Relaxed point defects in Zr3NbO (Pm-3m)

Each is one defect in a periodic cell, named by the atoms that it adds and removes. Nearby atoms may have rearranged, and its site needn't be the most stable one. Unless it was free, the lattice is the bulk crystal's, which may come from another functional.

One interstitial He atom (HeNb10O10Zr30), relaxed in r2SCAN with the lattice free:
51
Lattice="-0.0035 8.8867 -0.0051 9.0303 13.3242 4.5288 4.5048 -13.327 -9.0285" pbc="T T T"
Nb 4.535 -4.446 -9.003
Zr 6.517 -0.005 -6.869
O 6.773 -6.701 -6.75
O 6.799 -2.224 -6.764
Zr 4.506 -6.562 -6.735
Zr 4.522 -2.37 -6.716
Zr 9.049 -1.874 -6.703
Zr 9.017 1.987 -6.749
Zr 6.86 -4.503 -6.438
Nb 4.521 -4.48 -4.514
Zr 6.797 -1.949 -4.494
Nb 4.493 -0.015 -4.533
Zr 6.761 1.932 -4.484
Zr 11.362 2.146 -4.505
Nb 9.064 4.396 -4.512
Zr 11.333 6.734 -4.511
Nb 9.1 0.014 -4.422
Zr 6.761 4.426 -2.546
Zr 2.295 4.453 -2.496
Zr 11.348 4.429 -2.402
O 2.228 -2.221 -2.287
O 2.22 2.216 -2.305
Zr 4.479 2.159 -2.267
O 6.754 2.199 -2.258
O 6.784 6.633 -2.294
Zr 9.037 6.646 -2.25
Zr 4.498 6.707 -2.315
O 11.292 6.653 -2.252
O 11.298 11.095 -2.251
Zr 9.028 2.209 -2.238
Zr 2.101 -0.002 -2.135
Zr 6.76 8.866 -2.005
Zr 11.257 8.874 -2.045
Zr 2.086 2.376 -0.076
Nb 4.475 4.461 -0.089
Nb 4.57 8.682 -0.08
Nb 9.019 13.31 -0.071
Zr 6.73 6.454 -0.034
Zr 2.208 6.6 -0.015
Nb 8.994 8.884 -0.01
Zr 6.709 11.317 -0.02
Zr 11.266 11.317 -0.009
Zr 11.266 15.325 -0.01
He 3.404 9.87 0.934
Zr 6.582 8.882 2.168
Zr 9.006 10.956 2.201
O 6.753 11.117 2.237
O 6.762 15.533 2.235
Zr 8.996 15.716 2.171
Zr 7.012 13.335 2.311
Nb 8.968 17.786 4.456

One interstitial Al atom (AlNb16O16Zr48), relaxed in r2SCAN with the lattice free:
81
Lattice="8.7961 9.2632 -0.0001 8.7961 0.0001 8.8852 17.5922 18.5262 -17.7706" pbc="T T T"
O 24.212 25.482 -15.618
Zr 21.983 21.088 -15.122
Zr 15.834 16.27 -13.347
Nb 23.245 23.142 -13.347
Zr 28.169 25.5 -13.347
Zr 21.983 21.088 -11.572
O 15.416 16.218 -11.076
Zr 19.969 18.542 -11.149
Zr 23.995 18.531 -11.094
O 24.212 20.802 -11.076
Zr 28.418 23.142 -11.121
O 28.577 25.473 -11.133
Zr 24.445 23.142 -10.99
Zr 17.602 16.353 -10.703
Zr 26.398 20.668 -10.703
Zr 11.412 11.566 -8.896
Nb 17.465 13.879 -8.898
Zr 20.208 16.191 -8.912
Nb 17.769 18.51 -8.904
Nb 21.95 18.51 -8.904
Zr 23.747 20.843 -8.888
Zr 32.543 25.44 -8.92
Nb 13.2 13.879 -8.726
Zr 17.553 16.334 -7.105
Zr 26.349 20.686 -7.105
Zr 19.481 13.879 -6.923
O 10.985 11.548 -6.675
O 19.763 16.184 -6.696
Zr 19.969 18.479 -6.659
Zr 23.995 18.49 -6.714
O 24.175 20.808 -6.671
O 28.559 20.836 -6.696
Zr 15.49 13.879 -6.626
Zr 13.178 11.645 -6.265
Zr 21.983 15.932 -6.237
Zr 6.987 6.999 -4.461
Zr 15.783 11.495 -4.461
Nb 17.635 13.879 -4.462
Al 20.641 13.879 -4.462
Zr 19.283 16.307 -4.462
Nb 22.039 18.487 -4.462
Nb 26.354 18.497 -4.462
Zr 28.079 20.713 -4.462
Zr 13.178 11.645 -2.658
Zr 21.983 15.933 -2.687
Zr 11.173 9.216 -2.264
O 15.379 11.545 -2.252
Zr 15.49 13.879 -2.297
Zr 15.199 9.226 -2.209
O 10.985 11.548 -2.248
O 19.763 11.573 -2.228
O 19.763 16.184 -2.228
Zr 19.481 13.879 -2
Zr 8.757 7.071 -1.818
Zr 17.553 11.423 -1.818
Nb 4.403 4.616 -0.197
Zr 2.615 2.303 -0.027
Nb 8.669 4.616 -0.025
Zr 11.412 6.928 -0.011
Nb 8.973 9.247 -0.019
Nb 13.154 9.247 -0.019
Zr 14.951 11.58 -0.035
Zr 23.747 16.177 -0.003
Zr 8.806 7.09 1.78
Zr 17.602 11.405 1.78
Zr 6.853 4.616 2.067
Zr 10.825 4.616 2.198
O 10.985 6.946 2.21
O 15.379 6.949 2.214
Zr 11.173 9.279 2.226
Zr 15.199 9.268 2.171
O 15.416 11.539 2.152
Zr 13.178 6.849 2.62
Zr 7.037 2.224 4.424
Nb 8.791 4.616 4.424
Nb 13.076 4.616 4.424
Nb 13.243 9.271 4.424
Nb 17.558 9.26 4.424
Zr 19.373 11.52 4.424
Zr 13.178 6.849 6.227
O 15.379 6.949 6.634

One interstitial P atom (Nb16O16PZr48), relaxed in r2SCAN with the lattice free:
81
Lattice="9.3608 0 8.7839 0.0001 8.8185 8.784 -18.7215 -17.637 -17.5678" pbc="T T T"
Zr -16.352 -15.012 -13.169
Zr -14.036 -15.43 -10.98
Zr -14.043 -11.027 -10.98
Zr -11.711 -13.216 -10.582
Nb -14.04 -13.228 -8.81
Zr -16.376 -10.646 -8.799
Zr -11.694 -10.595 -8.785
Nb -9.359 -8.819 -8.713
Zr -11.744 -13.202 -7.027
Zr -9.359 -11.083 -6.55
Zr -14.026 -11.034 -6.622
O -11.695 -11.022 -6.581
O -7.024 -11.022 -6.582
O -11.695 -6.617 -6.582
O -7.024 -6.617 -6.582
Zr -9.359 -15.111 -6.541
Zr -11.681 -8.819 -6.177
Zr -7.037 -8.819 -6.178
Zr -6.993 -11.443 -4.393
Nb -14.016 -8.819 -4.385
Nb -9.359 -8.819 -4.386
Nb -4.703 -8.819 -4.385
Zr -11.725 -6.196 -4.393
Zr -6.993 -6.196 -4.393
Nb -9.359 -4.414 -4.231
Zr -11.697 -8.819 -2.615
Zr -7.021 -8.819 -2.615
O -7.01 -11.035 -2.21
O -2.349 -11.006 -2.187
O -11.709 -6.603 -2.21
Zr -9.359 -6.569 -2.233
O -7.01 -6.603 -2.21
Zr -4.683 -6.611 -2.196
O -2.349 -6.632 -2.187
Zr -4.675 -2.209 -2.196
Zr -7.008 -4.397 -1.798
Zr -2.35 -4.423 -1.798
Nb -9.359 -8.819 -0.322
Nb -4.702 -8.819 -0.028
Zr -7.016 -6.993 -0.015
Zr -2.333 -7.043 -0.001
Nb -4.679 -4.41 -0.026
Nb -9.359 -4.332 -0.033
Zr -7.025 -1.777 -0.001
Zr -2.342 -1.827 -0.015
Zr -6.974 -4.383 1.757
Zr -2.383 -4.437 1.757
P 0.001 -0.001 2.037
O -7.014 -6.595 2.191
Zr -4.665 -6.605 2.162
Zr 0.001 -6.556 2.234
Zr 0.001 -2.528 2.243
Zr -4.693 -2.215 2.162
O -2.344 -2.225 2.191
Zr -2.481 -0.001 2.603
Zr 2.484 -0.001 2.603
Nb -4.679 -4.41 4.386
Zr -2.367 -2.626 4.399
Zr 2.37 -2.626 4.399
Zr -2.367 2.625 4.399
Nb 0.001 -0.001 4.481
Nb 0.001 4.412 4.553
Zr -2.376 -0.001 6.156
Zr 2.379 -0.001 6.156
O 2.352 -2.188 6.597
Zr 0.002 -2.146 6.601
Zr 0.002 2.145 6.601
O 2.352 2.186 6.597
Zr 0.002 6.568 6.551
Zr 2.353 4.396 6.986
Nb 4.705 -0.001 8.755
Zr 2.336 1.775 8.783
Zr 7.019 1.826 8.768
Nb 0.002 4.33 8.751
Zr 2.386 4.382 10.541
Zr 4.668 2.214 10.946
O 7.017 2.224 10.975
O 2.347 6.593 10.975
Nb 4.682 4.409 13.169
Zr 6.996 6.194 13.175
O 7.013 6.602 15.358

One interstitial B atom (BNb16O16Zr48), relaxed in r2SCAN with the lattice free:
81
Lattice="9.3345 0.0001 8.7801 0 8.7975 8.7801 -18.6689 -17.595 -17.5601" pbc="T T T"
Zr -16.321 -14.979 -13.172
Zr -13.999 -15.394 -10.995
Zr -11.672 -13.2 -10.575
Nb -14 -13.197 -8.787
Zr -16.305 -10.6 -8.788
Zr -11.67 -10.579 -8.79
Zr -11.692 -13.179 -7.014
Zr -9.333 -15.251 -6.579
Zr -13.995 -10.986 -6.592
O -11.664 -10.991 -6.591
Zr -9.333 -11.008 -6.588
Zr -13.995 -6.61 -6.592
O -11.664 -6.606 -6.591
Zr -11.657 -8.798 -6.177
Zr -7.009 -8.798 -6.177
Zr -7.008 -11.402 -4.392
Nb -13.99 -8.798 -4.385
Nb -9.333 -8.798 -4.399
Nb -4.676 -8.798 -4.385
Zr -11.658 -6.194 -4.392
Zr -7.008 -6.194 -4.392
Nb -9.333 -4.413 -4.301
Zr -11.669 -8.798 -2.619
Zr -6.997 -8.798 -2.619
O -6.998 -10.994 -2.2
Zr -4.667 -11 -2.215
O -2.341 -10.997 -2.198
O -11.668 -6.603 -2.2
Zr -9.333 -6.617 -2.175
O -6.998 -6.603 -2.2
Zr -4.667 -6.597 -2.215
O -2.341 -6.6 -2.198
Zr -6.994 -4.402 -1.795
Zr -2.338 -4.397 -1.795
Nb -4.672 -8.798 -0.038
Zr -6.97 -6.997 -0.008
Zr -2.335 -7.017 -0.01
Nb -9.333 -4.35 -0.037
Nb -4.666 -4.4 -0.007
Zr -6.996 -1.782 -0.01
Zr -2.361 -1.802 -0.008
Nb 0.001 -0.001 0.001
Zr -6.974 -4.381 1.767
Zr -2.358 -4.418 1.767
O -6.993 -6.587 2.191
Zr 0.001 -6.588 2.192
Zr 0.001 -2.346 2.201
O -7.002 -2.193 2.19
Zr -4.671 -2.189 2.188
O -2.339 -2.212 2.191
B 0.001 -0.001 2.194
O -7.002 2.191 2.19
Zr -4.671 2.187 2.188
Zr -2.332 -0.001 2.574
Zr 2.335 -0.001 2.574
Nb -4.666 -4.4 4.371
Zr -2.345 -2.617 4.388
Zr 2.348 -2.617 4.388
Zr -2.345 2.616 4.388
Nb 0.001 -0.001 4.451
Nb 0.001 4.411 4.479
Zr -2.362 -0.001 6.164
Zr 2.365 -0.001 6.164
Zr 0.001 -2.184 6.579
O 2.344 -2.199 6.582
Zr 4.67 -2.202 6.565
Zr 0.001 2.182 6.579
O 2.344 2.198 6.582
Zr 0.001 6.616 6.605
Zr 2.341 4.401 6.985
Nb 0.001 -0.001 8.728
Nb 4.675 -0.001 8.742
Nb 0.001 4.349 8.743
Zr 2.338 1.78 8.77
Zr 6.973 1.801 8.772
Zr 2.361 4.38 10.547
O 6.996 2.211 10.971
O 2.342 6.585 10.971
Nb 4.669 4.398 13.151
Zr 7.011 6.193 13.168
O 7.001 6.601 15.36

One interstitial N atom (NNb16O16Zr48), relaxed in r2SCAN with the lattice free:
81
Lattice="-9.285 -8.7854 0.0001 0.0001 8.7855 8.8131 18.5698 17.5709 -17.6263" pbc="T T T"
O 11.593 10.983 -15.426
Zr 16.321 17.57 -15.079
Zr 11.619 11.38 -13.22
Zr 11.607 14.97 -13.233
Nb 9.286 13.177 -13.13
Zr 6.938 8.785 -11.43
O 6.957 6.592 -11.014
Zr 9.286 10.935 -10.999
O 11.604 15.38 -11.032
Zr 13.923 15.366 -11.043
O 16.242 19.763 -11.014
Zr 11.602 13.177 -10.632
Zr 16.256 21.962 -10.632
Nb 13.915 17.57 -8.855
Zr 6.953 6.995 -8.822
Zr 6.953 10.575 -8.822
Nb 9.286 13.167 -8.832
Zr 11.61 15.761 -8.836
Zr 11.61 19.379 -8.836
Nb 9.286 17.57 -8.624
Zr 2.343 4.388 -7.03
Zr 6.945 13.173 -7.03
Zr 4.632 6.621 -6.629
O 6.962 10.983 -6.621
Zr 9.286 11.016 -6.614
Zr 9.286 15.3 -6.588
O 6.98 15.372 -6.613
O 11.593 15.372 -6.613
Zr 13.917 19.734 -6.629
N 9.286 17.57 -6.505
Zr 11.537 17.57 -6.266
Zr 6.97 8.785 -6.22
Nb 13.929 21.963 -4.453
Zr 2.322 2.599 -4.419
Zr 2.334 6.189 -4.407
Nb 4.653 8.785 -4.422
Zr 6.966 11.384 -4.42
Zr 6.954 14.974 -4.407
Nb 0.001 4.392 -4.317
Nb 9.286 17.57 -4.3
Zr -2.317 -0.001 -2.627
Zr 2.35 8.785 -2.617
O -2.317 -2.191 -2.219
Zr 0.001 2.162 -2.211
O 2.331 6.592 -2.201
Zr 4.65 6.58 -2.23
O 2.331 10.978 -2.201
Zr 4.65 10.989 -2.23
O 6.968 10.975 -2.219
Zr 9.286 15.42 -2.186
Zr 2.317 4.393 -1.819
Zr 6.971 13.178 -1.819
Zr -2.323 -1.81 -0.023
Zr -2.323 1.808 -0.023
Nb 0.001 4.402 -0.019
Zr 2.335 6.995 -0.009
Nb 0.001 8.785 0.028
Nb 4.658 8.785 -0.042
Zr 2.335 10.575 -0.009
Nb 4.644 13.177 -0.017
Zr -6.942 -4.389 1.783
Zr -2.34 4.396 1.783
Zr -4.63 -2.164 2.184
Zr -4.629 2.163 2.184
O -2.305 2.198 2.2
Zr 0.001 2.27 2.225
Zr 0.001 6.553 2.199
O 2.326 6.586 2.192
O 2.326 10.983 2.192
O 6.962 15.372 2.192
Zr 2.318 8.785 2.593
Nb -4.651 -0.001 4.391
Zr -2.331 2.595 4.406
Zr -2.319 6.185 4.394
Nb 0.001 8.785 4.374
Nb 4.644 13.177 4.36
Zr -6.965 -0.001 6.186
Zr -4.647 2.204 6.583
Zr 0.002 6.622 6.602
O 2.32 10.975 6.594
Nb -4.641 4.392 8.796

One interstitial H atom (HNb16O16Zr48), relaxed in r2SCAN with the lattice free:
81
Lattice="-8.7979 -0.0001 -8.7924 0 -9.2849 -8.7923 -17.5958 -18.5698 -17.5846" pbc="T T T"
Zr -23.788 -25.547 -30.772
Zr -24.133 -23.217 -28.595
Zr -19.849 -23.217 -28.606
Zr -21.992 -20.876 -28.162
Zr -19.389 -25.532 -26.38
Zr -19.389 -20.902 -26.38
Nb -21.993 -18.575 -26.373
Nb -17.594 -18.579 -26.341
Zr -21.997 -20.908 -24.582
Zr -19.783 -23.217 -24.187
Zr -15.406 -23.217 -24.187
O -19.792 -20.894 -24.183
Zr -24.177 -18.574 -24.175
Zr -19.809 -18.575 -24.175
O -24.195 -16.255 -24.184
H -17.594 -23.217 -23.965
Zr -17.594 -20.884 -23.775
Zr -17.594 -16.262 -23.767
Zr -14.99 -20.887 -21.979
Nb -17.594 -18.576 -21.981
Zr -20.2 -16.258 -21.984
Zr -14.989 -16.258 -21.984
Nb -17.594 -13.932 -21.973
Nb -13.195 -18.574 -21.945
Zr -17.594 -20.912 -20.173
Zr -17.594 -16.233 -20.181
O -15.39 -20.894 -19.786
Zr -19.769 -18.573 -19.767
Zr -15.42 -18.573 -19.767
O -19.8 -16.255 -19.789
O -15.389 -16.255 -19.789
Zr -15.34 -13.932 -19.814
Zr -11.056 -13.932 -19.802
Zr -13.197 -16.273 -19.37
Zr -13.197 -11.591 -19.37
Nb -17.594 -13.932 -17.737
Zr -15.8 -16.247 -17.588
Zr -10.589 -16.248 -17.586
Nb -13.187 -13.932 -17.584
Zr -15.8 -11.617 -17.588
Zr -10.589 -11.616 -17.586
Nb -13.195 -9.29 -17.581
Nb -8.797 -9.286 -17.549
Zr -13.192 -16.241 -15.79
Zr -13.192 -11.623 -15.79
O -10.99 -16.254 -15.392
Zr -10.954 -13.932 -15.403
Zr -6.639 -13.932 -15.403
O -15.397 -11.609 -15.391
O -10.99 -11.61 -15.392
Zr -15.379 -9.29 -15.382
Zr -11.012 -9.29 -15.382
O -10.994 -6.97 -15.391
Zr -8.797 -11.602 -14.975
Zr -8.797 -6.98 -14.983
Nb -13.195 -13.932 -13.29
Zr -11.402 -11.606 -13.191
Zr -6.191 -11.606 -13.191
Nb -8.797 -9.288 -13.189
Nb -4.398 -9.29 -13.153
Zr -11.401 -6.977 -13.187
Nb -8.797 -4.647 -13.181
Zr -8.797 -11.631 -11.389
Zr -8.797 -6.952 -11.38
O -11.002 -11.609 -10.997
O -6.591 -11.609 -10.997
Zr -10.971 -9.291 -10.975
Zr -6.622 -9.291 -10.975
O -11.001 -6.97 -10.994
O -6.592 -6.97 -10.994
Zr -4.396 -6.988 -10.578
Nb -8.797 -4.647 -8.912
Zr -7.004 -6.963 -8.794
Nb -4.406 -4.647 -8.792
Zr -7.004 -2.331 -8.794
Zr -4.401 -6.956 -6.998
O -6.603 -6.969 -6.6
O -6.603 -2.325 -6.6
Nb -4.398 -4.647 -4.498
Zr -2.603 -2.317 -4.395
O -2.204 -2.325 -2.202

One interstitial C atom (CNb16O16Zr48), relaxed in r2SCAN with the lattice free:
81
Lattice="-9.3068 -8.7911 0 0 8.791 8.7996 18.6136 17.5822 -17.5993" pbc="T T T"
O 11.63 10.995 -15.402
Zr 16.338 17.581 -15.048
Zr 11.645 11.397 -13.202
Zr 11.625 14.98 -13.209
Nb 9.308 13.192 -13.105
Zr 6.95 8.79 -11.416
O 6.972 6.594 -11.002
Zr 9.308 10.957 -10.993
O 11.631 15.391 -11.01
Zr 13.958 15.376 -11.031
O 16.279 19.778 -11.002
Zr 11.633 13.188 -10.611
Zr 16.29 21.979 -10.611
Zr 6.972 7.002 -8.811
Zr 6.972 10.578 -8.811
Nb 9.308 13.146 -8.829
Zr 11.659 15.777 -8.817
Nb 13.951 17.581 -8.845
Zr 11.659 19.386 -8.817
Nb 9.308 17.581 -8.613
Zr 2.354 4.384 -7.026
Zr 6.956 13.175 -7.026
Zr 4.651 6.618 -6.611
O 6.981 6.595 -6.61
Zr 4.651 10.962 -6.611
O 6.981 10.985 -6.61
Zr 9.308 11.014 -6.609
Zr 9.308 15.281 -6.594
O 6.986 15.377 -6.603
O 11.63 15.377 -6.603
C 9.308 17.581 -6.493
Zr 6.989 8.79 -6.202
Zr 11.586 17.581 -6.249
Zr 2.318 2.601 -4.409
Zr 2.338 6.184 -4.403
Nb 4.667 8.79 -4.405
Zr 6.991 11.392 -4.409
Zr 6.971 14.975 -4.403
Nb 13.962 21.977 -4.44
Nb 0.001 4.388 -4.306
Nb 9.308 17.581 -4.305
Zr -2.323 -0.001 -2.627
Zr 2.36 8.79 -2.616
O -2.322 -2.191 -2.21
O -2.322 2.189 -2.21
Zr 0.001 2.163 -2.186
O 2.337 6.594 -2.202
Zr 4.659 6.585 -2.231
O 2.337 10.987 -2.202
Zr 4.659 10.996 -2.231
Zr 9.308 15.414 -2.193
Zr 2.326 4.393 -1.812
Zr 6.983 13.184 -1.812
Zr -2.349 -1.806 -0.017
Zr -2.349 1.804 -0.017
Nb 0.001 4.435 -0.029
Zr 2.338 7.002 -0.012
Nb 4.666 8.79 -0.046
Zr 2.338 10.578 -0.012
Nb 4.655 13.186 -0.015
Nb 9.308 17.581 -0.019
Zr -6.953 -4.386 1.774
Zr -2.351 4.405 1.774
Zr -4.649 -2.173 2.189
Zr -4.649 2.171 2.189
O -2.32 2.204 2.197
Zr 0.001 2.3 2.206
Zr 0.001 6.567 2.191
O 2.329 6.595 2.19
O 2.329 10.985 2.19
Zr 2.32 8.79 2.597
Nb -4.664 -0.001 4.395
Zr -2.335 2.606 4.397
Zr -2.316 6.189 4.391
Nb 0.001 8.79 4.375
Nb 4.655 13.186 4.36
Zr -6.981 -0.001 6.173
Zr -4.656 2.205 6.568
Zr 0.001 6.627 6.614
O 2.325 10.981 6.589
Nb -4.652 4.395 8.784

One interstitial F atom (FNb16O16Zr48), relaxed in r2SCAN with the lattice free:
81
Lattice="-9.287 -8.7945 0 0 8.7944 8.817 18.574 17.589 -17.634" pbc="T T T"
O 11.588 10.985 -15.437
Zr 16.19 17.588 -15.039
Zr 11.619 11.388 -13.225
Zr 11.622 14.981 -13.239
Nb 9.288 13.186 -13.115
Zr 6.95 8.794 -11.43
O 6.963 6.603 -11.014
Zr 9.288 10.918 -10.987
O 6.963 10.984 -11.014
O 11.613 15.393 -11.041
Zr 13.929 15.37 -11.04
Zr 11.601 13.185 -10.639
Zr 16.262 21.98 -10.639
Nb 13.922 17.588 -8.851
Zr 6.96 7.003 -8.821
Zr 6.96 10.585 -8.821
Nb 9.288 13.201 -8.82
Zr 11.603 15.777 -8.843
Zr 11.603 19.399 -8.843
Zr 2.357 4.395 -7.031
Zr 6.933 13.19 -7.031
O 2.327 2.207 -6.618
Zr 4.643 6.619 -6.641
O 6.963 11.001 -6.618
Zr 9.288 11.064 -6.601
Zr 9.288 15.2 -6.602
O 6.989 15.397 -6.621
O 11.588 15.397 -6.621
F 9.288 17.588 -6.583
Zr 13.93 19.763 -6.641
Zr 6.989 8.794 -6.226
Zr 11.674 17.588 -6.222
Nb 13.932 21.985 -4.455
Zr 2.335 2.607 -4.422
Zr 2.332 6.199 -4.408
Nb 4.649 8.794 -4.44
Zr 6.955 11.401 -4.422
Zr 6.958 14.994 -4.408
Nb 0.001 4.402 -4.298
Nb 9.288 17.588 -4.262
Zr -2.322 -0.001 -2.626
Zr 2.34 8.794 -2.613
Zr -4.639 -2.219 -2.223
O -2.323 -2.196 -2.224
Zr 0.001 2.183 -2.233
O 2.327 6.603 -2.197
O 2.327 10.984 -2.197
Zr 4.648 11.012 -2.223
O 6.964 10.989 -2.224
Zr 9.288 15.464 -2.17
Zr 2.314 4.402 -1.822
Zr 6.975 13.197 -1.823
Zr -2.313 -1.811 -0.026
Zr -2.313 1.81 -0.026
Nb 0.001 4.387 -0.003
Zr 2.33 7.003 -0.004
Nb 4.655 8.794 -0.034
Zr 2.33 10.585 -0.004
Nb 4.645 13.191 -0.031
Nb 0.001 8.794 0.132
Zr -6.93 -4.397 1.786
Zr -2.354 4.398 1.786
O -6.96 -2.208 2.199
Zr -4.64 -2.176 2.176
Zr -4.64 2.174 2.176
O -2.298 2.19 2.196
Zr 0.001 2.388 2.215
Zr 0.001 6.523 2.216
O 6.963 15.381 2.199
Zr 2.301 8.794 2.591
Nb -4.646 -0.001 4.377
Zr -2.329 2.594 4.409
Zr -2.332 6.186 4.395
Nb 0.001 8.794 4.379
Nb 4.645 13.191 4.362
Zr -6.962 -0.001 6.191
Zr -4.645 2.217 6.594
Zr 0.001 6.61 6.584
O 2.326 10.989 6.593
Nb -4.642 4.396 8.786
Nb 0.001 8.794 8.79
